Relaxed surfaces of CaCO3 (Cc)

Miller indices refer to the conventional cell with roughly a = 12.3 Å, b = 7.1 Å, c = 9.4 Å, beta = 115.5°. A slab's termination, or an adsorbate's site, needn't be the most stable one. Unless it was free, the lattice is the bulk crystal's, which may come from another functional.

A (110) slab (24 C, 24 Ca and 72 O atoms), relaxed in r2SCAN with the first 42 atoms held:
120
Lattice="9.385 0 0 4.101 13.2411 0 0 0 27.0757" pbc="T T F"
O 5.472 4.585 11.553
O 12.215 11.206 11.553
C 0.563 1.357 11.786
Ca 7.143 2.895 11.842
C 7.306 7.977 11.786
Ca 4.501 9.516 11.842
O 8.693 1.073 11.929
O 6.052 7.694 11.929
O 1.188 2.098 12.619
Ca 1.63 4.405 12.56
O 7.931 8.719 12.619
Ca 8.373 11.026 12.56
O 4.001 0.572 12.707
O 10.744 7.192 12.707
C 5.256 0.559 13.025
O 3.231 6.055 13.006
C 2.614 7.179 13.025
O 9.974 12.675 13.006
O 5.88 1.624 13.356
O 3.238 8.244 13.356
Ca 5.49 5.964 13.538
Ca 12.233 12.585 13.538
O 7.403 3.963 13.891
O 4.761 10.583 13.891
O 7.763 6.133 13.968
O 5.121 12.754 13.968
C 8.219 4.94 14.08
C 5.577 11.561 14.08
Ca 2.45 1.246 14.403
O 9.453 4.756 14.369
Ca 9.193 7.866 14.403
O 6.811 11.377 14.369
O 2.711 3.553 14.527
O 9.454 10.173 14.527
O 4.761 4.317 15.052
O 11.504 10.937 15.052
C 3.526 4.129 15.339
C 10.269 10.75 15.339
O 8.143 0.924 15.396
O 5.501 7.544 15.396
Ca 6.323 2.524 15.481
Ca 3.681 9.145 15.481
O 1.074 3.284 7.376
O 7.797 10.174 7.457
O 0.982 1.067 7.796
Ca 5.615 9.654 7.764
C 1.539 2.213 7.883
O 7.283 8.085 7.971
C 8.168 9.019 7.963
O 9.323 8.928 8.473
O 2.66 2.338 8.574
Ca 2.394 4.629 8.7
O 2.578 7.054 8.665
O 4.643 7.928 8.743
Ca 9.346 11.413 8.753
O 5.321 0.38 8.877
O 7.376 1.255 9.09
C 3.444 7.777 9.235
Ca 13.249 13.211 9.296
C 6.163 1.198 9.421
O 5.457 11.198 9.38
O 11.6 11.423 9.42
O 8.068 4.909 9.545
Ca 6.41 6.387 9.475
O 4.56 5.023 9.573
O 7.463 12.04 9.97
O 10.165 5.482 10.111
C 6.421 11.352 10.24
Ca 3.488 1.274 10.344
C 9.044 4.837 10.331
Ca 10.227 7.81 10.335
O 3.143 8.399 10.325
O 5.694 1.961 10.36
C 11.343 11.043 10.629
C 4.484 4.457 10.733
O 1.213 0.827 10.811
O 7.935 7.513 10.773
O 10.176 10.513 10.864
O 3.412 3.807 11.023
O 9.006 4.132 11.404
O 6.34 10.776 11.376
O 4.202 1.487 15.849
O 11.062 7.966 15.871
O 0.804 1.556 16.099
O 7.505 8.16 16.22
C 9.059 0.94 16.286
O 3.055 4.61 16.43
C 6.31 7.65 16.376
Ca 10.215 3.992 16.524
O 9.819 11.09 16.487
Ca 7.481 10.779 16.685
C 4.498 0.644 16.773
O 8.007 3.627 16.849
C 11.118 7.246 16.933
O 5.168 10.257 16.853
O 10.181 6.429 17.211
O 7.684 13.056 17.174
O 5.674 0.648 17.252
O 8.909 0.328 17.413
O 5.957 3.777 17.621
O 5.982 7.247 17.556
C 7.179 4.159 17.686
O 2.764 7.416 17.722
C 4.79 10.882 17.916
Ca 11.169 12.263 17.867
Ca 4.444 5.385 18.004
Ca 1.756 0.772 18.301
Ca 8.238 7.156 18.297
O 3.563 10.668 18.342
O 1.522 3.09 18.475
O 7.555 5.062 18.512
O 5.575 11.656 18.517
O 8.265 9.692 18.649
C 2.597 3.157 19.237
C 9.406 9.579 19.175
Ca 11.963 8.951 19.347
O 10.279 10.529 19.272
O 3.172 4.281 19.43
O 9.793 8.395 19.595
O 3.016 2.052 19.719

A (010) slab (18 C, 18 Ca and 54 O atoms), relaxed in r2SCAN with the first 30 atoms held:
90
Lattice="9.385 0 0 4.101 11.1319 0 0 0 25.0583" pbc="T T F"
O 5.353 1.213 11.115
O 7.403 2.139 11.142
C 4.402 5.551 11.095
O 10.744 8.853 11.199
O 12.623 10.089 11.175
C 6.168 2.137 11.485
C 11.999 9.014 11.474
O 5.472 6.036 11.64
O 9.003 5.591 11.66
O 3.45 5.039 11.789
O 3.231 8.058 12.066
O 5.713 3.079 12.226
Ca 9.193 10.338 12.26
Ca 8.965 0.864 12.474
Ca 3.439 2.704 12.496
Ca 11.015 6.43 12.585
Ca 5.49 8.27 12.562
Ca 7.143 4.772 12.799
O 7.763 8.645 12.833
O 1.181 2.492 12.992
O 5.501 10.605 13.269
O 6.953 0.025 13.398
O 3.421 0.47 13.418
C 9.948 3.448 13.585
C 8.219 7.703 13.573
O 8.693 3.287 13.859
O 10.573 4.523 13.883
O 7.403 6.779 13.943
O 9.453 7.705 13.916
C 6.453 11.117 13.963
O 10.245 10.393 7.448
O 8.151 0.429 7.544
C 11.249 10.977 7.498
O 11.875 6.834 7.784
O 4.64 7.518 7.752
O 4.203 3.278 7.915
C 5.467 3.181 8.015
O 6.271 4.186 7.988
C 3.416 7.724 7.968
O 2.271 0.05 8.18
O 5.996 2.008 8.212
O 12.397 8.875 8.44
Ca 2.569 4.687 8.68
Ca 3.937 0.908 8.943
O 10.332 3.058 8.909
Ca 6.248 6.354 8.864
Ca 8.036 2.819 9.023
O 7.946 7.956 8.987
Ca 10.255 8.16 9.015
Ca 4.83 10.28 9.128
O 8.194 5.059 9.667
C 1.333 2.214 9.815
O 4.307 5.587 9.824
C 7.502 8.874 9.789
O 10.236 5.98 9.873
O 8.295 9.829 10.118
O 9.861 1.353 10.24
O 2.515 2.335 10.311
O 6.309 8.746 10.265
C 9.135 5.537 10.389
O 4.566 7.901 14.747
C 11.186 11.103 14.669
O 4.259 3.18 14.793
O 11.911 6.919 14.819
O 6.245 4.263 14.94
O 2.257 0.021 15.234
O 8.185 0.414 15.185
C 3.383 7.78 15.243
C 5.452 3.308 15.269
O 10.244 10.625 15.392
Ca 2.779 4.714 15.93
Ca 8.204 2.594 16.044
Ca 10.086 8.385 16.036
O 5.895 2.39 16.071
Ca 5.988 6.474 16.116
O 12.383 8.624 16.149
Ca 4.197 0.788 16.195
Ca 4.62 10.253 16.378
O 10.347 3.309 16.618
O 8.047 7.574 16.847
O 4.322 5.616 16.878
C 7.518 8.747 17.043
C 1.365 2.158 17.09
O 6.253 8.844 17.143
O 8.321 9.752 17.07
O 9.824 1.268 17.274
O 2.59 1.952 17.306
O 10.202 5.995 17.515
O 8.195 4.827 17.61
C 9.198 5.411 17.56

A (110) slab (12 C, 12 Ca and 36 O atoms), relaxed in r2SCAN with the first 22 atoms held:
60
Lattice="7.1283 0 0 3.4784 8.7166 0 0 0 26.8936" pbc="T T F"
O 3.085 1.202 11.328
O 4.897 6.781 11.553
C 6.077 1.026 11.786
Ca 7.087 7.707 11.842
O 9.354 8.472 11.929
O 5.62 1.881 12.619
Ca 3.641 3.147 12.56
O 8.08 3.928 12.707
C 8.558 5.089 13.025
O 2.702 5.245 13.006
O 7.8 6.063 13.356
Ca 3.623 7.309 13.538
O 6.192 8.345 13.891
O 0.831 0.767 13.968
C 2.108 0.748 14.08
O 2.736 1.826 14.369
Ca 6.88 2.738 14.403
O 4.833 3.834 14.527
O 4.884 6.022 15.052
C 4.6 4.805 15.339
O 9.288 7.905 15.396
Ca 7.127 6.808 15.481
O 4.247 2.268 7.495
Ca 3.879 0.058 7.777
O 6.016 1.027 7.974
C 5.463 2.189 7.998
O 5.96 3.224 8.53
Ca 3.672 4.124 8.791
O 8.719 5.047 8.752
O 8.637 7.283 8.818
C 8.267 6.113 9.264
O 2.302 0.501 9.36
O 4.343 6.218 9.471
Ca 3.506 8.346 9.552
O 2.261 2.682 9.916
C 2.545 1.467 10.215
O 7.436 6.055 10.234
Ca 7.22 3.698 10.526
C 4.71 5.877 10.675
O 6.794 1.437 10.788
O 4.84 4.607 10.9
O 7.416 4.503 15.653
O 6.008 1.332 16.088
C 6.065 0.05 16.324
O 4.068 4.524 16.458
C 8.192 4.447 16.699
O 6.849 8.709 16.686
Ca 3.504 2.251 16.873
O 1.411 3.28 17.121
O 8.562 5.534 17.221
O 9.876 8.39 17.498
C 5.918 8.452 17.563
O 5.526 7.255 17.691
Ca 3.547 6.187 17.987
O 1.967 0.736 18.213
Ca 7.11 1.84 18.293
O 4.852 2.538 18.65
C 5.238 3.656 19.212
O 4.415 4.608 19.365
O 6.46 3.721 19.552

A (021) slab (24 C, 24 Ca and 72 O atoms), relaxed in r2SCAN with the first 51 atoms held:
120
Lattice="9.4499 0 0 2.7863 12.0032 0 0 0 28.3237" pbc="T T F"
O 9.836 2.317 12.019
O 9.21 5.276 11.953
C 6.308 8.071 12.022
O 10.938 7.771 12.125
O 5.064 8.304 12.24
Ca 2.621 2.738 12.277
C 6.928 11.926 12.319
O 5.334 0.368 12.443
C 5.409 4.336 12.432
O 9.741 9.61 12.397
Ca 3.413 6.527 12.497
O 8.059 1.157 12.604
O 6.421 3.559 12.551
C 10.836 8.953 12.613
Ca 4.283 10.577 12.565
C 9.325 1.361 12.704
O 6.581 10.848 12.923
O 1.734 4.853 12.967
C 9.928 5.165 13.012
O 7.15 7.855 12.981
O 5.358 5.422 13.111
O 2.351 9.451 13.287
O 0.628 0.645 13.455
Ca 6.28 1.722 14.114
O 3.999 2.359 14.117
O 9.4 5.365 14.167
Ca 8.129 9.692 14.21
Ca 7.158 5.944 14.425
O 3.289 6.849 14.9
O 4.456 10.384 14.952
C 3.555 2.385 15.323
O 9.87 8.634 15.321
O 9.244 11.593 15.255
O 8.185 2.085 15.427
O 2.31 2.618 15.542
C 4.175 6.24 15.621
Ca 2.654 9.055 15.579
O 6.988 3.924 15.699
O 5.367 6.685 15.745
C 5.442 10.653 15.734
Ca 0.66 0.841 15.799
C 8.082 3.267 15.915
Ca 1.53 4.891 15.867
O 8.092 7.474 15.905
O 6.455 9.877 15.853
C 9.359 7.678 16.006
O 3.828 5.163 16.224
O 4.397 2.169 16.283
O 11.217 11.17 16.269
C 9.961 11.482 16.314
O 5.391 11.74 16.413
O 6.774 1.392 7.562
O 2.873 5.643 8.228
O 3.236 10.597 8.342
Ca 8.78 0.655 8.376
Ca 10.101 5.043 8.398
O 6.022 6.149 8.412
O 6.917 9.891 8.478
C 6.278 1.618 8.705
O 1.675 1.28 8.762
O 5.042 1.954 8.874
O 9.606 2.872 8.933
C 7.004 5.535 8.94
O 8.201 6.007 8.949
C 1.387 2.46 9.144
Ca 5.355 8.297 9.134
O 8.873 8.955 9.104
C 8.093 9.926 9.051
Ca 3.58 0.049 9.319
Ca 4.502 4.239 9.286
C 2.675 6.419 9.261
O 6.786 4.384 9.487
O 10.925 6.76 9.526
C 3.437 10.72 9.59
O 8.405 11.075 9.6
O 2.224 3.267 9.673
O 7.067 1.488 9.756
O 3.669 6.741 10.004
O 4.525 10.295 10.139
O 12.021 11.35 10.333
O 6.753 7.991 10.809
Ca 9.036 7.462 10.87
Ca 8.041 3.281 11.061
Ca 9.881 11.583 11.266
O 3.27 0.537 11.564
O 4.439 4.083 11.59
O 9.07 3.762 16.542
O 10.109 6.992 16.773
O 3.977 8.579 17.317
O 9.43 11.7 17.444
Ca 6.262 8.06 17.563
Ca 4.412 0.304 17.825
Ca 5.296 3.971 17.762
O 0.623 1.03 18.243
O 1.676 4.492 18.157
O 7.181 2.814 18.337
O 6.552 5.793 18.403
C 3.635 8.85 18.537
Ca 9.307 3.32 18.847
O 2.409 9.113 18.802
C 2.586 4.981 18.991
C 7.631 6.158 18.986
O 7.269 10.238 18.978
O 7.856 7.438 19.055
C 1.328 0.438 19.152
O 2.601 0.522 19.207
O 5.481 1.708 19.197
C 6.737 1.934 19.185
O 3.657 4.342 19.167
Ca 10.129 7.469 19.189
Ca 10.895 11.253 19.205
O 4.566 8.866 19.409
O 8.52 5.374 19.455
O 2.331 6.077 19.59
O 9.318 9.693 19.744
O 7.578 1.346 19.945
C 8.081 9.947 19.986
O 3.532 11.705 20.042
Ca 5.527 10.541 20.511
O 7.605 9.951 21.156

A (11-1) slab (12 C, 12 Ca and 36 O atoms), relaxed in r2SCAN with the first 25 atoms held:
60
Lattice="7.1283 0 0 -0.0439 9.4498 0 0 0 26.0885" pbc="T T F"
O 5.875 2.621 11.09
Ca 6.88 6.496 11.092
O 0.374 8.741 11.052
Ca 3.608 1.976 11.51
O 4.068 9.194 11.544
O 2.736 5.773 11.648
O 1.419 1.079 11.878
O 0.831 4.701 12.014
C 1.083 9.272 11.983
C 2.108 4.757 12.113
O 2.713 3.774 12.682
Ca 3.654 7.451 13.018
O 1.479 8.556 12.973
Ca 0.145 2.752 13.07
O 5.855 6.483 13.257
O 4.321 1.676 13.725
O 6.352 0.823 13.977
C 5.079 0.715 14.092
O 5.81 4.396 14.121
C 6.112 5.642 14.207
O 4.558 9.068 14.588
O 3.232 5.901 14.695
Ca 3.649 3.605 14.886
Ca 0.119 8.373 14.972
O 1.405 2.726 15.057
Ca 3.291 0.13 7.778
O 2.959 3.827 7.774
O 2.904 7.376 8.017
O 1.153 8.702 8.27
O 2.102 1.846 8.431
C 1.693 7.544 8.498
C 2.597 3.043 8.675
O 6.233 2.971 8.923
O 1.17 6.625 9.183
Ca 3.509 5.543 9.417
O 4.824 0.065 9.458
Ca 0.127 1.026 9.539
O 2.719 3.366 9.926
C 5.895 3.447 10.046
O 5.555 4.675 10.205
O 4.825 7.463 10.392
C 4.566 8.71 10.462
O 6.672 6.112 15.262
C 2.482 6.222 15.7
O 2.116 7.471 15.815
C 1.187 2.088 16.134
O 1.307 0.781 16.226
O 2.123 5.332 16.518
Ca 3.499 9.138 16.593
O 3.87 1.955 16.696
O 5.063 3.786 16.983
Ca 7.08 4.915 17.138
O 5.994 8.654 17.058
O 0.784 2.687 17.203
C 4.745 2.617 17.383
C 5.554 7.652 17.857
Ca 7.04 0.831 18.162
O 6.396 6.793 18.246
O 4.33 7.682 18.165
O 5.29 2.069 18.415
